Relaxed structures from a DFT study of the reaction Te (adatom) + Si (top layer) → Te (top layer) + Si (adatom) (incorporation of an adatom) on clean Si(001)-2×1

They can include metastable forms and reference structures, such as a clean host or a free molecule. Learned potentials proposed many of the starting structures, and made any amorphous part.

A slab (H32Si112Te), relaxed in r2SCAN+rVV10 with the first 64 atoms held:
145
Lattice="15.3748 0 0 0 15.3748 0 0 0 25" pbc="T T F"
H 1.922 0.789 6
H 5.766 0.789 6
H 9.609 0.789 6
H 13.453 0.789 6
H 1.922 3.055 6
H 5.766 3.055 6
H 9.609 3.055 6
H 13.453 3.055 6
H 1.922 4.633 6
H 5.766 4.633 6
H 9.609 4.633 6
H 13.453 4.633 6
H 1.922 6.899 6
H 5.766 6.899 6
H 9.609 6.899 6
H 13.453 6.899 6
H 1.922 8.476 6
H 5.766 8.476 6
H 9.609 8.476 6
H 13.453 8.476 6
H 1.922 10.742 6
H 5.766 10.742 6
H 9.609 10.742 6
H 13.453 10.742 6
H 1.922 12.32 6
H 5.766 12.32 6
H 9.609 12.32 6
H 13.453 12.32 6
H 1.922 14.586 6
H 5.766 14.586 6
H 9.609 14.586 6
H 13.453 14.586 6
Si 1.922 1.922 6.968
Si 5.766 1.922 6.968
Si 9.609 1.922 6.968
Si 13.453 1.922 6.968
Si 1.922 5.766 6.968
Si 5.766 5.766 6.968
Si 9.609 5.766 6.968
Si 13.453 5.766 6.968
Si 1.922 9.609 6.968
Si 5.766 9.609 6.968
Si 9.609 9.609 6.968
Si 13.453 9.609 6.968
Si 1.922 13.453 6.968
Si 5.766 13.453 6.968
Si 9.609 13.453 6.968
Si 13.453 13.453 6.968
Si 0 1.922 8.327
Si 3.844 1.922 8.327
Si 7.687 1.922 8.327
Si 11.531 1.922 8.327
Si 0 5.766 8.327
Si 3.844 5.766 8.327
Si 7.687 5.766 8.327
Si 11.531 5.766 8.327
Si 0 9.609 8.327
Si 3.844 9.609 8.327
Si 7.687 9.609 8.327
Si 11.531 9.609 8.327
Si 0 13.453 8.327
Si 3.844 13.453 8.327
Si 7.687 13.453 8.327
Si 11.531 13.453 8.327
Si 3.85 0.003 9.677
Si 7.658 0.005 9.671
Si 3.911 3.844 9.679
Si 7.677 3.844 9.678
Si 11.594 3.844 9.681
Si 15.354 3.844 9.692
Si 3.85 7.685 9.677
Si 7.657 7.683 9.671
Si 11.55 7.693 9.701
Si 15.298 7.693 9.698
Si 3.908 11.531 9.668
Si 7.69 11.531 9.677
Si 11.589 11.531 9.688
Si 15.331 11.531 9.683
Si 11.551 15.369 9.701
Si 15.298 15.369 9.698
Si 1.958 3.844 10.939
Si 9.64 3.843 10.936
Si 1.936 11.531 10.904
Si 1.882 0 10.953
Si 1.881 7.686 10.953
Si 9.592 7.707 10.975
Si 9.645 11.531 10.959
Si 9.592 15.355 10.975
Si 5.752 0.045 11.073
Si 5.799 3.844 11.128
Si 5.752 7.643 11.073
Si 5.8 11.531 11.099
Si 13.475 3.844 11.152
Si 13.42 7.715 11.189
Si 13.466 11.532 11.169
Si 13.42 15.349 11.189
Si 1.927 1.924 12.28
Si 9.613 1.927 12.265
Si 1.926 5.763 12.281
Si 9.613 5.76 12.265
Si 1.91 9.64 12.255
Si 9.599 9.628 12.308
Si 1.91 13.421 12.256
Si 9.599 13.433 12.308
Si 5.827 9.555 12.427
Si 5.826 13.508 12.426
Si 5.785 1.929 12.53
Si 5.785 5.759 12.529
Si 13.43 1.92 12.568
Si 13.43 5.769 12.567
Si 13.413 9.651 12.632
Si 13.412 13.413 12.631
Si 3.828 9.607 13.645
Si 3.827 13.457 13.644
Si 7.765 9.528 13.745
Si 7.764 13.533 13.745
Si 0.099 1.827 13.804
Si 7.797 1.815 13.795
Si 3.768 2.047 13.795
Si 11.401 2.021 13.822
Si 3.768 5.643 13.796
Si 11.401 5.669 13.821
Si 0.098 5.861 13.806
Si 7.796 5.872 13.796
Si 0.135 9.561 13.859
Si 11.357 9.78 13.916
Si 11.356 13.284 13.914
Si 0.134 13.502 13.859
Si 2.883 0.031 14.526
Si 1.003 3.844 14.547
Si 8.669 3.843 14.54
Si 2.884 7.659 14.528
Si 10.499 7.711 14.523
Si 10.498 15.354 14.524
Si 1.082 11.532 14.738
Si 3.627 11.532 14.929
Si 7.932 11.531 14.922
Si 0.665 0.001 15.233
Si 0.665 7.687 15.233
Si 8.272 7.713 15.211
Si 8.272 15.348 15.21
Si 3.235 3.845 15.264
Si 10.888 3.845 15.274
Si 10.604 11.532 15.445
Te 5.725 11.531 16.526

A slab (H32Si112Te), relaxed in r2SCAN+rVV10 with the first 64 atoms held:
145
Lattice="15.3748 0 0 0 15.3748 0 0 0 25" pbc="T T F"
H 1.922 0.789 6
H 5.766 0.789 6
H 9.609 0.789 6
H 13.453 0.789 6
H 1.922 3.055 6
H 5.766 3.055 6
H 9.609 3.055 6
H 13.453 3.055 6
H 1.922 4.633 6
H 5.766 4.633 6
H 9.609 4.633 6
H 13.453 4.633 6
H 1.922 6.899 6
H 5.766 6.899 6
H 9.609 6.899 6
H 13.453 6.899 6
H 1.922 8.476 6
H 5.766 8.476 6
H 9.609 8.476 6
H 13.453 8.476 6
H 1.922 10.742 6
H 5.766 10.742 6
H 9.609 10.742 6
H 13.453 10.742 6
H 1.922 12.32 6
H 5.766 12.32 6
H 9.609 12.32 6
H 13.453 12.32 6
H 1.922 14.586 6
H 5.766 14.586 6
H 9.609 14.586 6
H 13.453 14.586 6
Si 1.922 1.922 6.968
Si 5.766 1.922 6.968
Si 9.609 1.922 6.968
Si 13.453 1.922 6.968
Si 1.922 5.766 6.968
Si 5.766 5.766 6.968
Si 9.609 5.766 6.968
Si 13.453 5.766 6.968
Si 1.922 9.609 6.968
Si 5.766 9.609 6.968
Si 9.609 9.609 6.968
Si 13.453 9.609 6.968
Si 1.922 13.453 6.968
Si 5.766 13.453 6.968
Si 9.609 13.453 6.968
Si 13.453 13.453 6.968
Si 0 1.922 8.327
Si 3.844 1.922 8.327
Si 7.687 1.922 8.327
Si 11.531 1.922 8.327
Si 0 5.766 8.327
Si 3.844 5.766 8.327
Si 7.687 5.766 8.327
Si 11.531 5.766 8.327
Si 0 9.609 8.327
Si 3.844 9.609 8.327
Si 7.687 9.609 8.327
Si 11.531 9.609 8.327
Si 0 13.453 8.327
Si 3.844 13.453 8.327
Si 7.687 13.453 8.327
Si 11.531 13.453 8.327
Si 3.854 0 9.678
Si 7.62 0 9.679
Si 11.552 0 9.692
Si 15.312 0 9.681
Si 3.873 3.839 9.671
Si 7.681 3.841 9.677
Si 11.608 3.849 9.697
Si 15.355 3.849 9.701
Si 3.841 7.687 9.677
Si 7.623 7.687 9.668
Si 11.575 7.687 9.683
Si 15.317 7.687 9.688
Si 3.874 11.536 9.671
Si 7.681 11.534 9.677
Si 11.608 11.525 9.697
Si 15.356 11.525 9.701
Si 1.892 0 10.936
Si 9.573 0 10.939
Si 9.595 7.688 10.904
Si 9.649 3.843 10.953
Si 1.939 3.863 10.975
Si 1.886 7.687 10.959
Si 1.939 11.512 10.974
Si 9.65 11.532 10.953
Si 5.732 0 11.128
Si 5.779 3.798 11.073
Si 5.731 7.687 11.099
Si 5.779 11.576 11.073
Si 13.431 -0.001 11.152
Si 13.486 3.87 11.188
Si 13.44 7.687 11.169
Si 13.485 11.504 11.189
Si 1.918 1.917 12.265
Si 9.605 1.92 12.28
Si 1.933 5.785 12.308
Si 9.621 5.797 12.255
Si 1.932 9.59 12.308
Si 9.621 9.579 12.255
Si 1.918 13.459 12.265
Si 9.605 13.456 12.281
Si 5.705 5.711 12.426
Si 5.705 9.663 12.427
Si 5.746 1.915 12.53
Si 5.746 13.459 12.529
Si 13.476 1.924 12.568
Si 13.494 5.806 12.631
Si 13.493 9.567 12.632
Si 13.476 13.45 12.567
Si 7.704 5.761 13.644
Si 7.704 9.612 13.645
Si 3.767 5.685 13.745
Si 3.766 9.691 13.745
Si 0.13 1.823 13.821
Si 7.764 1.797 13.795
Si 3.734 2.029 13.795
Si 11.432 2.017 13.804
Si 3.735 13.346 13.796
Si 11.433 13.358 13.805
Si 0.131 13.549 13.821
Si 7.763 13.575 13.796
Si 11.397 5.717 13.858
Si 0.175 5.934 13.914
Si 0.174 9.439 13.916
Si 11.396 9.658 13.859
Si 2.862 0 14.54
Si 10.528 0 14.547
Si 8.65 3.813 14.526
Si 1.033 3.864 14.523
Si 1.033 11.508 14.523
Si 8.648 11.559 14.528
Si 10.449 7.687 14.738
Si 3.599 7.688 14.921
Si 7.905 7.686 14.928
Si 10.867 3.843 15.233
Si 3.26 3.87 15.211
Si 3.259 11.505 15.213
Si 10.867 11.532 15.232
Si 0.643 -0.002 15.274
Si 8.296 -0.001 15.264
Si 0.93 7.686 15.445
Te 5.805 7.687 16.527

A slab (H32Si112Te), relaxed in r2SCAN+rVV10 with the first 64 atoms held:
145
Lattice="15.3748 0 0 0 15.3748 0 0 0 25" pbc="T T F"
H 1.922 0.789 6
H 5.766 0.789 6
H 9.609 0.789 6
H 13.453 0.789 6
H 1.922 3.055 6
H 5.766 3.055 6
H 9.609 3.055 6
H 13.453 3.055 6
H 1.922 4.633 6
H 5.766 4.633 6
H 9.609 4.633 6
H 13.453 4.633 6
H 1.922 6.899 6
H 5.766 6.899 6
H 9.609 6.899 6
H 13.453 6.899 6
H 1.922 8.476 6
H 5.766 8.476 6
H 9.609 8.476 6
H 13.453 8.476 6
H 1.922 10.742 6
H 5.766 10.742 6
H 9.609 10.742 6
H 13.453 10.742 6
H 1.922 12.32 6
H 5.766 12.32 6
H 9.609 12.32 6
H 13.453 12.32 6
H 1.922 14.586 6
H 5.766 14.586 6
H 9.609 14.586 6
H 13.453 14.586 6
Si 1.922 1.922 6.968
Si 5.766 1.922 6.968
Si 9.609 1.922 6.968
Si 13.453 1.922 6.968
Si 1.922 5.766 6.968
Si 5.766 5.766 6.968
Si 9.609 5.766 6.968
Si 13.453 5.766 6.968
Si 1.922 9.609 6.968
Si 5.766 9.609 6.968
Si 9.609 9.609 6.968
Si 13.453 9.609 6.968
Si 1.922 13.453 6.968
Si 5.766 13.453 6.968
Si 9.609 13.453 6.968
Si 13.453 13.453 6.968
Si 0 1.922 8.327
Si 3.844 1.922 8.327
Si 7.687 1.922 8.327
Si 11.531 1.922 8.327
Si 0 5.766 8.327
Si 3.844 5.766 8.327
Si 7.687 5.766 8.327
Si 11.531 5.766 8.327
Si 0 9.609 8.327
Si 3.844 9.609 8.327
Si 7.687 9.609 8.327
Si 11.531 9.609 8.327
Si 0 13.453 8.327
Si 3.844 13.453 8.327
Si 7.687 13.453 8.327
Si 11.531 13.453 8.327
Si 7.671 0.001 9.681
Si 11.595 -0.001 9.684
Si 3.849 3.847 9.698
Si 7.638 3.845 9.687
Si 11.564 3.847 9.697
Si 15.32 3.846 9.693
Si 3.905 7.687 9.685
Si 7.67 7.684 9.673
Si 11.582 7.677 9.659
Si 15.367 7.69 9.689
Si 3.864 11.534 9.683
Si 7.637 11.531 9.681
Si 11.529 11.543 9.664
Si 15.321 11.532 9.676
Si 3.888 15.367 9.696
Si 15.355 15.368 9.692
Si 9.638 0.004 10.939
Si 9.636 7.683 10.922
Si 1.899 11.513 10.948
Si 1.884 3.864 10.983
Si 9.595 3.853 10.955
Si 1.961 7.67 10.964
Si 9.587 11.524 10.955
Si 1.933 15.351 10.98
Si 5.791 0.005 11.133
Si 5.744 3.839 11.134
Si 5.803 7.673 11.127
Si 13.456 7.658 11.097
Si 5.75 11.534 11.127
Si 13.406 11.565 11.083
Si 13.481 0.009 11.15
Si 13.444 3.867 11.168
Si 1.908 1.915 12.283
Si 9.612 1.922 12.271
Si 1.894 5.782 12.339
Si 9.625 5.787 12.267
Si 1.987 9.604 12.279
Si 9.636 9.585 12.259
Si 1.889 13.401 12.317
Si 9.608 13.458 12.264
Si 13.365 9.619 12.394
Si 5.759 1.919 12.548
Si 5.761 5.757 12.544
Si 5.808 9.602 12.513
Si 13.426 13.449 12.548
Si 5.782 13.458 12.533
Si 13.45 1.931 12.561
Si 13.479 5.796 12.594
Si 0.012 9.608 13.554
Si 7.825 5.623 13.728
Si 7.847 9.752 13.726
Si 3.726 1.826 13.798
Si 11.421 1.823 13.812
Si 0.097 2.047 13.824
Si 7.787 2.023 13.796
Si 3.754 5.877 13.815
Si 11.424 5.898 13.805
Si 3.828 9.446 13.794
Si 11.441 9.499 13.79
Si 7.797 13.357 13.798
Si 3.764 13.552 13.799
Si 11.41 13.574 13.808
Si 0.128 5.826 13.907
Si 0.045 13.336 13.86
Si 8.681 0.006 14.544
Si 2.857 3.864 14.543
Si 10.539 3.862 14.514
Si 3.029 11.477 14.509
Si 10.546 11.529 14.501
Si 0.967 0.003 14.569
Si 0.92 7.837 14.993
Si 0.728 11.367 15.038
Si 8.316 3.849 15.219
Si 0.644 3.891 15.232
Si 8.323 11.527 15.219
Si 3.199 15.369 15.229
Si 10.903 0.009 15.273
Si 3.303 7.689 15.292
Te 8.278 7.689 15.266
Si 11.039 7.706 15.351
Si 14.891 9.5 15.903

A slab (H32Si112Te), relaxed in r2SCAN+rVV10 with the first 64 atoms held:
145
Lattice="15.3748 0 0 0 15.3748 0 0 0 25" pbc="T T F"
H 1.922 0.789 6
H 5.766 0.789 6
H 9.609 0.789 6
H 13.453 0.789 6
H 1.922 3.055 6
H 5.766 3.055 6
H 9.609 3.055 6
H 13.453 3.055 6
H 1.922 4.633 6
H 5.766 4.633 6
H 9.609 4.633 6
H 13.453 4.633 6
H 1.922 6.899 6
H 5.766 6.899 6
H 9.609 6.899 6
H 13.453 6.899 6
H 1.922 8.476 6
H 5.766 8.476 6
H 9.609 8.476 6
H 13.453 8.476 6
H 1.922 10.742 6
H 5.766 10.742 6
H 9.609 10.742 6
H 13.453 10.742 6
H 1.922 12.32 6
H 5.766 12.32 6
H 9.609 12.32 6
H 13.453 12.32 6
H 1.922 14.586 6
H 5.766 14.586 6
H 9.609 14.586 6
H 13.453 14.586 6
Si 1.922 1.922 6.968
Si 5.766 1.922 6.968
Si 9.609 1.922 6.968
Si 13.453 1.922 6.968
Si 1.922 5.766 6.968
Si 5.766 5.766 6.968
Si 9.609 5.766 6.968
Si 13.453 5.766 6.968
Si 1.922 9.609 6.968
Si 5.766 9.609 6.968
Si 9.609 9.609 6.968
Si 13.453 9.609 6.968
Si 1.922 13.453 6.968
Si 5.766 13.453 6.968
Si 9.609 13.453 6.968
Si 13.453 13.453 6.968
Si 0 1.922 8.327
Si 3.844 1.922 8.327
Si 7.687 1.922 8.327
Si 11.531 1.922 8.327
Si 0 5.766 8.327
Si 3.844 5.766 8.327
Si 7.687 5.766 8.327
Si 11.531 5.766 8.327
Si 0 9.609 8.327
Si 3.844 9.609 8.327
Si 7.687 9.609 8.327
Si 11.531 9.609 8.327
Si 0 13.453 8.327
Si 3.844 13.453 8.327
Si 7.687 13.453 8.327
Si 11.531 13.453 8.327
Si 7.621 0 9.682
Si 11.547 0.001 9.678
Si 3.896 3.845 9.693
Si 7.663 3.848 9.702
Si 11.581 3.842 9.69
Si 15.364 3.847 9.701
Si 3.845 7.69 9.687
Si 7.644 7.677 9.655
Si 11.562 7.685 9.664
Si 15.312 7.687 9.684
Si 3.895 11.532 9.676
Si 7.699 11.541 9.668
Si 11.58 11.533 9.685
Si 15.349 11.534 9.685
Si 3.862 15.368 9.693
Si 15.328 15.367 9.696
Si 9.578 0.004 10.929
Si 9.596 7.684 10.904
Si 1.942 11.514 10.947
Si 9.629 3.848 10.971
Si 1.957 3.865 10.981
Si 1.879 7.671 10.966
Si 9.636 11.527 10.973
Si 1.908 15.352 10.981
Si 13.425 0.006 11.132
Si 13.47 3.846 11.142
Si 5.762 7.654 11.082
Si 13.42 7.673 11.131
Si 13.464 11.527 11.135
Si 5.816 11.574 11.079
Si 5.736 0.008 11.152
Si 5.776 3.858 11.165
Si 1.933 1.917 12.283
Si 9.601 1.911 12.278
Si 1.943 5.782 12.339
Si 9.66 5.801 12.254
Si 1.845 9.607 12.281
Si 9.65 9.57 12.252
Si 1.951 13.401 12.317
Si 9.604 13.469 12.27
Si 5.809 9.614 12.376
Si 13.457 1.919 12.548
Si 13.38 9.599 12.522
Si 13.434 13.46 12.53
Si 5.767 1.928 12.571
Si 5.697 5.798 12.581
Si 13.427 5.759 12.552
Si 5.791 13.451 12.556
Si 3.813 9.611 13.566
Si 7.803 5.747 13.682
Si 7.79 9.632 13.676
Si 0.114 1.827 13.798
Si 7.796 1.783 13.824
Si 11.43 2.009 13.804
Si 3.741 2.053 13.828
Si 11.402 5.81 13.808
Si 0.073 5.875 13.802
Si 15.372 9.444 13.785
Si 11.384 9.558 13.808
Si 11.419 13.377 13.8
Si 0.074 13.551 13.796
Si 7.805 13.606 13.818
Si 3.696 5.827 13.922
Si 3.792 13.339 13.862
Si 8.718 3.783 14.545
Si 0.977 3.869 14.542
Si 0.797 11.472 14.508
Si 8.703 11.596 14.531
Si 2.872 0.008 14.57
Si 10.523 0.009 14.57
Si 2.902 7.842 15
Si 3.098 11.375 15.042
Si 10.927 3.889 15.144
Si 10.911 11.489 15.127
Si 3.189 3.89 15.247
Si 0.641 15.368 15.227
Si 8.295 0.005 15.321
Si 0.521 7.686 15.28
Te 8.406 7.693 15.313
Si 11.127 7.684 15.257
Si 4.3 9.51 15.915

A slab (H32Si112Te), relaxed in r2SCAN+rVV10 with the first 64 atoms held:
145
Lattice="15.3748 0 0 0 15.3748 0 0 0 25" pbc="T T F"
H 1.922 0.789 6
H 5.766 0.789 6
H 9.609 0.789 6
H 13.453 0.789 6
H 1.922 3.055 6
H 5.766 3.055 6
H 9.609 3.055 6
H 13.453 3.055 6
H 1.922 4.633 6
H 5.766 4.633 6
H 9.609 4.633 6
H 13.453 4.633 6
H 1.922 6.899 6
H 5.766 6.899 6
H 9.609 6.899 6
H 13.453 6.899 6
H 1.922 8.476 6
H 5.766 8.476 6
H 9.609 8.476 6
H 13.453 8.476 6
H 1.922 10.742 6
H 5.766 10.742 6
H 9.609 10.742 6
H 13.453 10.742 6
H 1.922 12.32 6
H 5.766 12.32 6
H 9.609 12.32 6
H 13.453 12.32 6
H 1.922 14.586 6
H 5.766 14.586 6
H 9.609 14.586 6
H 13.453 14.586 6
Si 1.922 1.922 6.968
Si 5.766 1.922 6.968
Si 9.609 1.922 6.968
Si 13.453 1.922 6.968
Si 1.922 5.766 6.968
Si 5.766 5.766 6.968
Si 9.609 5.766 6.968
Si 13.453 5.766 6.968
Si 1.922 9.609 6.968
Si 5.766 9.609 6.968
Si 9.609 9.609 6.968
Si 13.453 9.609 6.968
Si 1.922 13.453 6.968
Si 5.766 13.453 6.968
Si 9.609 13.453 6.968
Si 13.453 13.453 6.968
Si 0 1.922 8.327
Si 3.844 1.922 8.327
Si 7.687 1.922 8.327
Si 11.531 1.922 8.327
Si 0 5.766 8.327
Si 3.844 5.766 8.327
Si 7.687 5.766 8.327
Si 11.531 5.766 8.327
Si 0 9.609 8.327
Si 3.844 9.609 8.327
Si 7.687 9.609 8.327
Si 11.531 9.609 8.327
Si 0 13.453 8.327
Si 3.844 13.453 8.327
Si 7.687 13.453 8.327
Si 11.531 13.453 8.327
Si 7.66 0.001 9.695
Si 11.575 -0.001 9.676
Si 7.663 3.846 9.675
Si 11.573 3.846 9.69
Si 15.342 3.845 9.684
Si 3.868 3.855 9.652
Si 3.875 7.687 9.694
Si 7.643 7.68 9.695
Si 11.556 7.679 9.688
Si 15.327 7.688 9.672
Si 3.906 11.536 9.685
Si 7.664 11.531 9.692
Si 11.56 11.536 9.708
Si 15.346 11.53 9.691
Si 3.864 15.366 9.676
Si 15.336 15.372 9.668
Si 1.904 -0.001 10.941
Si 1.935 3.846 10.937
Si 1.899 7.693 10.94
Si 1.948 11.534 10.94
Si 9.613 3.827 10.961
Si 9.599 7.651 10.97
Si 9.599 11.538 10.998
Si 9.633 15.349 10.959
Si 13.464 3.845 11.143
Si 5.748 3.876 11.068
Si 13.449 7.693 11.122
Si 5.743 15.349 11.113
Si 13.465 15.363 11.112
Si 5.76 7.697 11.162
Si 13.461 11.531 11.15
Si 5.79 11.56 11.151
Si 1.937 1.925 12.263
Si 9.687 1.902 12.272
Si 9.587 5.719 12.323
Si 1.912 5.768 12.261
Si 1.92 9.613 12.27
Si 9.612 9.575 12.275
Si 1.932 13.453 12.271
Si 9.594 13.465 12.342
Si 5.687 1.947 12.402
Si 13.501 1.903 12.514
Si 5.727 5.751 12.545
Si 13.461 5.779 12.533
Si 13.443 9.599 12.546
Si 13.462 13.461 12.543
Si 5.756 9.634 12.558
Si 5.802 13.477 12.596
Si 7.714 1.942 13.547
Si 7.818 9.79 13.741
Si 0.127 1.808 13.793
Si 11.513 1.75 13.789
Si 3.758 2.037 13.791
Si 7.755 5.601 13.797
Si 3.713 5.655 13.804
Si 0.103 5.878 13.801
Si 11.442 5.884 13.806
Si 0.1 9.505 13.799
Si 11.411 9.489 13.799
Si 3.731 9.731 13.813
Si 3.75 13.348 13.802
Si 0.112 13.573 13.799
Si 11.454 13.579 13.815
Si 7.821 13.527 13.903
Si 2.879 0.007 14.528
Si 0.993 3.844 14.525
Si 10.712 3.795 14.482
Si 2.851 7.696 14.539
Si 0.98 11.539 14.534
Si 10.568 11.548 14.511
Si 8.624 0.156 14.991
Si 8.418 3.683 15.044
Si 8.355 11.581 15.178
Si 0.654 0.007 15.262
Si 10.999 0.004 15.304
Si 3.219 3.837 15.262
Si 0.625 7.693 15.258
Te 8.26 7.69 15.288
Si 3.203 11.544 15.267
Si 11.009 7.687 15.354
Si 7.204 1.802 15.888

A slab (H32Si112Te), relaxed in r2SCAN+rVV10 with the first 64 atoms held:
145
Lattice="15.3748 0 0 0 15.3748 0 0 0 25" pbc="T T F"
H 1.922 0.789 6
H 5.766 0.789 6
H 9.609 0.789 6
H 13.453 0.789 6
H 1.922 3.055 6
H 5.766 3.055 6
H 9.609 3.055 6
H 13.453 3.055 6
H 1.922 4.633 6
H 5.766 4.633 6
H 9.609 4.633 6
H 13.453 4.633 6
H 1.922 6.899 6
H 5.766 6.899 6
H 9.609 6.899 6
H 13.453 6.899 6
H 1.922 8.476 6
H 5.766 8.476 6
H 9.609 8.476 6
H 13.453 8.476 6
H 1.922 10.742 6
H 5.766 10.742 6
H 9.609 10.742 6
H 13.453 10.742 6
H 1.922 12.32 6
H 5.766 12.32 6
H 9.609 12.32 6
H 13.453 12.32 6
H 1.922 14.586 6
H 5.766 14.586 6
H 9.609 14.586 6
H 13.453 14.586 6
Si 1.922 1.922 6.968
Si 5.766 1.922 6.968
Si 9.609 1.922 6.968
Si 13.453 1.922 6.968
Si 1.922 5.766 6.968
Si 5.766 5.766 6.968
Si 9.609 5.766 6.968
Si 13.453 5.766 6.968
Si 1.922 9.609 6.968
Si 5.766 9.609 6.968
Si 9.609 9.609 6.968
Si 13.453 9.609 6.968
Si 1.922 13.453 6.968
Si 5.766 13.453 6.968
Si 9.609 13.453 6.968
Si 13.453 13.453 6.968
Si 0 1.922 8.327
Si 3.844 1.922 8.327
Si 7.687 1.922 8.327
Si 11.531 1.922 8.327
Si 0 5.766 8.327
Si 3.844 5.766 8.327
Si 7.687 5.766 8.327
Si 11.531 5.766 8.327
Si 0 9.609 8.327
Si 3.844 9.609 8.327
Si 7.687 9.609 8.327
Si 11.531 9.609 8.327
Si 0 13.453 8.327
Si 3.844 13.453 8.327
Si 7.687 13.453 8.327
Si 11.531 13.453 8.327
Si 3.876 0.002 9.684
Si 7.65 0.003 9.691
Si 11.565 -0.001 9.669
Si 15.352 0.011 9.652
Si 3.89 3.845 9.672
Si 7.669 3.838 9.697
Si 11.567 3.837 9.704
Si 15.337 3.843 9.695
Si 3.868 7.685 9.691
Si 7.653 7.689 9.7
Si 11.566 7.69 9.681
Si 15.311 7.692 9.687
Si 3.881 11.528 9.667
Si 7.653 11.528 9.682
Si 11.562 11.535 9.693
Si 15.353 11.522 9.676
Si 1.908 0.001 10.937
Si 1.941 3.847 10.939
Si 1.893 7.689 10.941
Si 1.939 11.529 10.941
Si 9.619 15.351 10.95
Si 9.616 3.829 11.003
Si 9.624 7.703 10.963
Si 9.597 11.506 10.97
Si 5.755 -0.001 11.141
Si 13.474 0.033 11.068
Si 5.769 3.847 11.123
Si 5.753 7.684 11.149
Si 5.755 11.52 11.108
Si 13.473 11.504 11.114
Si 13.452 3.851 11.166
Si 13.427 7.713 11.154
Si 1.926 1.923 12.26
Si 9.644 1.864 12.323
Si 1.917 5.767 12.269
Si 9.631 5.785 12.29
Si 1.907 9.609 12.271
Si 9.64 9.605 12.319
Si 9.541 13.439 12.283
Si 1.902 13.455 12.263
Si 13.525 13.479 12.401
Si 5.741 1.932 12.533
Si 13.472 1.901 12.547
Si 5.744 9.613 12.538
Si 5.711 13.433 12.513
Si 5.754 5.755 12.554
Si 13.439 5.788 12.558
Si 13.397 9.631 12.594
Si 11.508 13.479 13.566
Si 7.821 5.629 13.743
Si 7.797 9.772 13.72
Si 0.119 1.808 13.796
Si 3.728 2.036 13.805
Si 7.758 2 13.793
Si 3.728 5.659 13.809
Si 0.097 5.882 13.804
Si 11.424 5.923 13.837
Si 0.081 9.505 13.796
Si 3.724 9.728 13.804
Si 3.711 13.337 13.794
Si 7.695 13.266 13.789
Si 0.079 13.564 13.789
Si 11.482 1.795 13.87
Si 11.375 9.645 13.912
Si 2.846 -0.001 14.526
Si 0.977 3.849 14.533
Si 10.578 3.858 14.541
Si 2.849 7.696 14.538
Si 0.958 11.534 14.528
Si 8.492 15.301 14.517
Si 10.574 11.672 14.973
Si 10.789 15.214 15.065
Si 8.348 3.824 15.188
Si 3.199 3.846 15.266
Si 0.622 7.696 15.258
Te 8.256 7.702 15.27
Si 3.184 11.538 15.265
Si 8.196 11.507 15.277
Si 0.619 15.367 15.255
Si 11.01 7.747 15.378
Si 11.986 13.311 15.903
